Relaxed structures: CsZnAs

One point defect at a time was put into CsZnAs: Zn vacancy; Cs vacancy; As interstitial. The perfect cell has 36 atoms. Its lattice was held, and the atoms relaxed.

CsZnAs (P-6m2), relaxed in r2SCAN+rVV10:
{"group": "P-6m2", "cell": {"a": 4.222, "c": 5.826}, "sites": [["As", "1f", "2/3", "1/3", 0.5], ["Cs", "1a", 0, 0, 0], ["Zn", "1d", "1/3", "2/3", 0.5]]}

A neutral Zn vacancy in CsZnAs (P-6m2), 36-atom cell, spin-polarized, relaxed in r2SCAN:
{"group": "R32", "cell": {"a": 14.706, "c": 17.689}, "sites": [["As", "9e", 0, 0.1739, 0.5], ["As", "9e", 0, 0.6671, 0.5], ["As", "18f", 0.0024, 0.1666, 0.832], ["Cs", "9d", 0, 0.3303, 0], ["Cs", "9d", 0, 0.8324, 0], ["Cs", "18f", 0.001, 0.8393, 0.3411], ["Zn", "6c", 0, 0, 0.1681], ["Zn", "9e", 0, 0.5015, 0.5], ["Zn", "18f", 0.0026, 0.4997, 0.8342]]}

A neutral Zn vacancy in CsZnAs (P-6m2), 36-atom cell, spin-polarized, relaxed in PBEsol:
{"group": "R32", "cell": {"a": 14.627, "c": 17.305}, "sites": [["As", "9d", 0, 0.1701, 0], ["As", "9d", 0, 0.6674, 0], ["As", "18f", 0.0018, 0.1666, 0.3324], ["Cs", "9e", 0, 0.3312, 0.5], ["Cs", "9e", 0, 0.8321, 0.5], ["Cs", "18f", 0.001, 0.8391, 0.8402], ["Zn", "6c", 0, 0, 0.3323], ["Zn", "9d", 0, 0.5011, 0], ["Zn", "18f", 0.0012, 0.4988, 0.334]]}

A neutral Zn vacancy in CsZnAs (P-6m2), 36-atom cell, spin-polarized, relaxed in r2SCAN+rVV10:
{"group": "R32", "cell": {"a": 14.627, "c": 17.477}, "sites": [["As", "9e", 0, 0.1718, 0.5], ["As", "9e", 0, 0.667, 0.5], ["As", "18f", 0.0019, 0.1666, 0.8323], ["Cs", "9d", 0, 0.3306, 0], ["Cs", "9d", 0, 0.8323, 0], ["Cs", "18f", 0.0009, 0.8393, 0.3402], ["Zn", "6c", 0, 0, 0.1678], ["Zn", "9e", 0, 0.5013, 0.5], ["Zn", "18f", 0.0017, 0.4994, 0.8341]]}

A neutral Cs vacancy in CsZnAs (P-6m2), 36-atom cell, relaxed in r2SCAN:
{"group": "R32", "cell": {"a": 14.706, "c": 17.689}, "sites": [["As", "9e", 0, 0.3346, 0.5], ["As", "9e", 0, 0.8329, 0.5], ["As", "18f", 0.0003, 0.833, 0.8261], ["Cs", "6c", 0, 0, 0.336], ["Cs", "9d", 0, 0.4982, 0], ["Cs", "18f", 0.0146, 0.5079, 0.6673], ["Zn", "9e", 0, 0.1679, 0.5], ["Zn", "9e", 0, 0.6662, 0.5], ["Zn", "18f", 0.0002, 0.1646, 0.8312]]}

A neutral Cs vacancy in CsZnAs (P-6m2), 36-atom cell, relaxed in PBEsol:
{"group": "R32", "cell": {"a": 14.627, "c": 17.305}, "sites": [["As", "9e", 0, 0.3347, 0.5], ["As", "9e", 0, 0.8329, 0.5], ["As", "18f", 0.0003, 0.833, 0.8256], ["Cs", "6c", 0, 0, 0.3361], ["Cs", "9d", 0, 0.4982, 0], ["Cs", "18f", 0.0142, 0.5078, 0.6674], ["Zn", "9e", 0, 0.1679, 0.5], ["Zn", "9e", 0, 0.6662, 0.5], ["Zn", "18f", 0.0002, 0.1646, 0.8312]]}

A neutral Cs vacancy in CsZnAs (P-6m2), 36-atom cell, relaxed in r2SCAN+rVV10:
{"group": "R32", "cell": {"a": 14.627, "c": 17.477}, "sites": [["As", "9e", 0, 0.3346, 0.5], ["As", "9e", 0, 0.8329, 0.5], ["As", "18f", 0.0003, 0.8331, 0.8264], ["Cs", "6c", 0, 0, 0.3359], ["Cs", "9d", 0, 0.4981, 0], ["Cs", "18f", 0.014, 0.5077, 0.6673], ["Zn", "9e", 0, 0.1679, 0.5], ["Zn", "9e", 0, 0.6662, 0.5], ["Zn", "18f", 0.0002, 0.1646, 0.8316]]}

A neutral As interstitial in CsZnAs (P-6m2), 36-atom cell, relaxed in r2SCAN:
{"group": "R3", "cell": {"a": 14.706, "c": 17.689}, "sites": [["As", "3a", 0, 0, 0.173], ["As", "3a", 0, 0, 0.5116], ["As", "3a", 0, 0, 0.7733], ["As", "3a", 0, 0, 0.9115], ["As", "9b", 0, 0.5022, 0.8424], ["As", "9b", 0.0031, 0.501, 0.5159], ["As", "9b", 0.1676, 0.3365, 0.5021], ["Cs", "9b", 0, 0.1628, 0.3423], ["Cs", "9b", 0.0004, 0.185, 0.0173], ["Cs", "9b", 0.0103, 0.6768, 0.6757], ["Cs", "9b", 0.1486, 0.4818, 0.334], ["Zn", "9b", 0, 0.3334, 0.509], ["Zn", "9b", 0.0029, 0.8335, 0.5086], ["Zn", "9b", 0.1562, 0.1562, 0.8423], ["Zn", "9b", 0.1668, 0.6695, 0.8428]]}

A neutral As interstitial in CsZnAs (P-6m2), 36-atom cell, relaxed in PBEsol:
{"group": "R3", "cell": {"a": 14.627, "c": 17.305}, "sites": [["As", "3a", 0, 0, 0.0755], ["As", "3a", 0, 0, 0.3331], ["As", "3a", 0, 0, 0.6759], ["As", "3a", 0, 0, 0.9336], ["As", "9b", 0.0036, 0.5013, 0.6789], ["As", "9b", 0.1644, 0.8311, 0.3379], ["As", "9b", 0.168, 0.3369, 0.6634], ["Cs", "9b", 0, 0.1625, 0.5045], ["Cs", "9b", 0.0005, 0.1857, 0.8299], ["Cs", "9b", 0.0104, 0.677, 0.8378], ["Cs", "9b", 0.148, 0.481, 0.8458], ["Zn", "9b", 0.0001, 0.3333, 0.3378], ["Zn", "9b", 0.003, 0.8335, 0.6712], ["Zn", "9b", 0.1557, 0.1557, 0.0045], ["Zn", "9b", 0.1668, 0.6697, 0.0045]]}

A neutral As interstitial in CsZnAs (P-6m2), 36-atom cell, relaxed in r2SCAN+rVV10:
{"group": "R32", "cell": {"a": 14.627, "c": 17.477}, "sites": [["As", "6c", 0, 0, 0.07], ["As", "6c", 0, 0, 0.329], ["As", "9d", 0, 0.5023, 0], ["As", "18f", 0.0033, 0.5011, 0.6741], ["Cs", "9e", 0, 0.1621, 0.5], ["Cs", "9e", 0, 0.6558, 0.5], ["Cs", "18f", 0.0001, 0.1859, 0.8253], ["Zn", "9d", 0, 0.3334, 0], ["Zn", "9d", 0, 0.8441, 0], ["Zn", "18f", 0.003, 0.8335, 0.6667]]}
